Relaxed structures from a DFT study of a free-standing (10-10) film of 7 cation layers cut from wurtzite (P63mc) GaN; bare

They can include metastable forms, forms that only their symmetry keeps from distorting, and reference structures, such as a clean host or a free molecule. Many lattices were held, and may come from another functional. Learned potentials proposed many of the starting structures, and made any amorphous part.

A film (14 Ga and 14 N atoms), relaxed in r2SCAN+rVV10:
28
Lattice="3.1847 0 0 0 5.1883 0 0 0 31.4" pbc="T T F"
N 3.141 1.947 6.999
Ga 3.141 0.151 7.252
Ga 1.548 2.565 7.803
N 1.548 4.515 7.886
N 1.548 1.954 9.734
Ga 1.548 0.012 9.781
Ga 3.141 2.577 10.637
N 3.14 4.538 10.656
Ga 3.141 0.003 12.499
N 3.141 1.953 12.491
Ga 1.549 2.593 13.403
N 1.549 4.547 13.406
Ga 1.549 0.002 15.244
N 1.549 1.955 15.243
Ga 3.141 2.597 16.156
N 3.141 4.549 16.158
N 3.141 1.953 17.994
Ga 3.142 5.187 17.998
Ga 1.549 2.597 18.902
N 1.549 4.547 18.91
N 1.549 1.943 20.745
Ga 1.55 5.171 20.764
Ga 3.142 2.606 21.62
N 3.142 4.547 21.666
N 3.142 1.92 23.514
Ga 3.142 5.158 23.597
Ga 1.55 2.744 24.149
N 1.55 4.54 24.401

A film (14 Ga and 14 N atoms), relaxed in r2SCAN+rVV10:
28
Lattice="3.1847 0 0 0 5.1883 0 0 0 31.5" pbc="T T F"
N 3.183 1.948 7.021
Ga 3.183 0.151 7.271
Ga 1.591 2.565 7.826
N 1.591 4.516 7.908
Ga 1.591 0.014 9.804
N 1.591 1.956 9.758
Ga 3.183 2.58 10.662
N 3.183 4.541 10.681
Ga 3.183 0.006 12.525
N 3.183 1.957 12.517
Ga 1.591 2.597 13.43
N 1.591 4.551 13.434
Ga 1.591 0.007 15.274
N 1.591 1.96 15.271
Ga 3.183 2.602 16.185
N 3.183 4.555 16.189
Ga 3.183 0.005 18.033
N 3.183 1.96 18.025
Ga 1.591 2.608 18.927
N 1.591 4.557 18.946
Ga 1.59 0 20.809
N 1.59 1.951 20.777
Ga 3.183 2.635 21.61
N 3.183 4.568 21.683
N 3.183 2.505 23.608
Ga 3.183 4.458 23.72
Ga 1.591 1.667 24.142
N 1.591 5.081 24.479
